Relaxed surfaces of CsScMgSe2S (Cmcm)

Miller indices refer to the conventional cell with roughly a = 4.0 Å, b = 15.8 Å, c = 10.4 Å. A slab's termination, or an adsorbate's site, needn't be the most stable one. Unless it was free, the lattice is the bulk crystal's, which may come from another functional.

A (010) slab (4 Cs, 4 Mg, 4 S, 4 Sc and 8 Se atoms), relaxed in r2SCAN+rVV10:
24
Lattice="4.0439 0 0 0 10.4673 0 0 0 31.5742" pbc="T T F"
Cs 0 2.617 8.508
Se 0 5.577 10.083
Se 0 10.124 10.083
Mg 0 7.85 11.07
S 2.022 2.617 11.203
Sc 2.022 5.26 11.905
Sc 2.022 10.441 11.905
Mg 0 2.617 12.537
S 2.022 7.85 12.48
Se 0 0.427 13.723
Se 0 4.806 13.723
Cs 0 7.85 15.51
Cs 2.022 2.617 16.065
Se 2.022 5.661 17.851
Se 2.022 10.04 17.851
Mg 2.022 7.85 19.037
S 0 2.617 19.094
Sc 0 0.026 19.669
Sc 0 5.208 19.669
S 0 7.85 20.371
Mg 2.022 2.617 20.504
Se 2.022 0.343 21.491
Se 2.022 4.89 21.491
Cs 2.022 7.85 23.066

A (130) slab (8 Cs, 8 Mg, 8 S, 8 Sc and 16 Se atoms), relaxed in r2SCAN+rVV10:
48
Lattice="9.8925 0 0 0 10.4673 0 0 0 28.4517" pbc="T T F"
Mg 6.622 7.85 8.42
Cs 0.83 7.85 8.704
Se 7.497 5.628 8.848
Se 7.497 10.073 8.848
S 4.345 7.85 9.018
Sc 5.098 0.08 9.774
S 5.477 2.617 9.818
Cs 9.144 2.617 9.772
Sc 5.098 5.153 9.774
Se 2.378 0.359 9.943
Se 2.378 4.874 9.943
Mg 3.202 2.617 10.602
Mg 4.125 7.85 11.406
Cs 8.214 7.85 11.987
S 1.861 7.85 12.205
Se 5.153 5.721 12.314
Se 5.153 9.98 12.314
Sc 2.433 0.011 12.648
Sc 2.433 5.223 12.648
S 3.024 2.617 13.044
Se 9.687 0.435 13.088
Se 9.687 4.799 13.088
Cs 6.651 2.617 13.178
Mg 0.747 2.617 13.842
Mg 1.681 7.85 14.61
Cs 5.67 7.85 15.274
Se 2.633 5.669 15.363
S 9.296 7.85 15.408
Se 2.633 10.032 15.363
Sc 9.888 5.245 15.803
Sc 9.888 10.456 15.803
Se 7.167 0.487 16.138
Se 7.167 4.747 16.138
S 0.567 2.617 16.247
Cs 4.107 2.617 16.465
Mg 8.195 2.617 17.046
Mg 9.118 7.85 17.85
Se 0.05 5.593 18.509
Se 0.05 10.108 18.509
S 6.844 7.85 18.634
Sc 7.223 5.314 18.678
Cs 3.176 7.85 18.68
Sc 7.223 10.387 18.678
S 7.976 2.617 19.434
Se 4.824 0.394 19.604
Se 4.824 4.839 19.604
Cs 1.598 2.617 19.748
Mg 5.699 2.617 20.032

A (011) slab (6 Cs, 6 Mg, 6 S, 6 Sc and 12 Se atoms), relaxed in r2SCAN+rVV10:
36
Lattice="4.0439 0 0 0 18.8105 0 0 0 30.0664" pbc="T T F"
Mg 0 4.561 8.344
S 2.022 5.62 8.876
Se 0 2.306 9.332
Se 2.022 11.355 10.034
Cs 0 8.139 10.53
Sc 2.022 3.565 10.695
Sc 0 13.071 10.898
Cs 0 17.77 10.861
Se 2.022 14.78 11.096
Se 0 4.843 12.064
S 2.022 1.484 12.454
Mg 2.022 11.057 12.507
Mg 0 2.596 13.166
S 0 12.158 13.323
Se 2.022 8.83 13.647
Se 0 17.734 14.403
Cs 2.022 14.636 14.858
Sc 2.022 0.668 15.033
Sc 0 10.074 15.033
Cs 2.022 5.511 15.208
Se 0 2.413 15.663
Se 2.022 11.317 16.419
S 0 7.989 16.743
Mg 0 17.552 16.901
Mg 2.022 9.09 17.559
S 2.022 18.663 17.612
Se 0 15.304 18.002
Se 2.022 5.367 18.97
Cs 0 2.377 19.206
Sc 0 7.077 19.168
Sc 2.022 16.582 19.372
Cs 0 12.008 19.536
Se 2.022 8.792 20.033
Se 0 17.841 20.735
S 2.022 14.527 21.19
Mg 0 15.587 21.722

A (001) slab (8 Cs, 8 Mg, 8 S, 8 Sc and 16 Se atoms), relaxed in r2SCAN+rVV10:
48
Lattice="4.0439 0 0 0 15.6292 0 0 0 37.3146" pbc="T T F"
S 2.022 6.951 8.127
Mg 0 8.131 8.263
Cs 0 3.999 8.472
Se 2.022 1.716 10.169
Se 0 9.543 10.27
Sc 2.022 7.793 10.798
Sc 0 0.178 10.982
Se 2.022 13.937 11.199
Se 0 5.975 11.274
Cs 0 11.544 13.267
Cs 2.022 3.693 13.396
Mg 0 7.259 13.415
S 2.022 8.574 13.389
Mg 2.022 15.056 13.434
S 0 0.792 13.482
Se 0 6.04 15.596
Se 2.022 13.841 15.613
Sc 2.022 7.852 16.009
Sc 0 0.01 16.097
Se 0 9.66 16.435
Se 2.022 1.825 16.507
S 2.022 7.108 18.632
Mg 0 8.432 18.616
Mg 2.022 0.617 18.699
Cs 0 4.149 18.66
Cs 2.022 11.964 18.654
S 0 14.923 18.683
Se 0 9.64 20.807
Se 2.022 1.845 20.88
Sc 2.022 7.824 21.218
Sc 0 0.038 21.306
Se 0 6.027 21.702
Se 2.022 13.855 21.719
S 2.022 8.606 23.832
S 0 0.759 23.926
Mg 0 7.241 23.881
Cs 0 11.508 23.919
Mg 2.022 15.073 23.899
Cs 2.022 3.729 24.048
Se 2.022 13.789 26.041
Se 0 6.123 26.116
Sc 2.022 7.993 26.333
Sc 0 15.608 26.517
Se 2.022 1.728 27.045
Se 0 9.531 27.146
Cs 2.022 11.813 28.842
Mg 2.022 0.316 29.051
S 0 14.766 29.188

A (010) slab (6 Cs, 6 Mg, 6 S, 6 Sc and 12 Se atoms), relaxed in r2SCAN+rVV10 with the first 14 atoms held:
36
Lattice="4.0439 0 0 0 10.4673 0 0 0 39.3888" pbc="T T F"
Cs 0 7.85 15.57
Cs 2.022 2.617 16.005
Se 2.022 5.673 17.889
Se 2.022 10.028 17.889
S 0 2.617 18.957
Mg 2.022 7.85 19.119
Sc 0 0 19.694
Sc 0 5.234 19.694
Mg 2.022 2.617 20.27
S 0 7.85 20.432
Se 2.022 0.439 21.5
Se 2.022 4.794 21.5
Cs 2.022 7.85 23.384
Cs 0 2.617 23.819
Cs 0 2.617 8.514
Se 0 5.582 10.09
Se 0 10.119 10.09
Mg 0 7.85 11.096
S 2.022 2.617 11.204
Sc 2.022 5.261 11.91
Sc 2.022 10.44 11.91
Mg 0 2.617 12.533
S 2.022 7.85 12.504
Se 0 0.427 13.726
Se 0 4.806 13.726
Se 0 5.661 25.662
Se 0 10.04 25.662
S 2.022 2.617 26.884
Mg 0 7.85 26.856
Sc 2.022 0.027 27.479
Sc 2.022 5.206 27.479
S 2.022 7.85 28.184
Mg 0 2.617 28.293
Se 0 0.348 29.299
Se 0 4.885 29.299
Cs 0 7.85 30.875
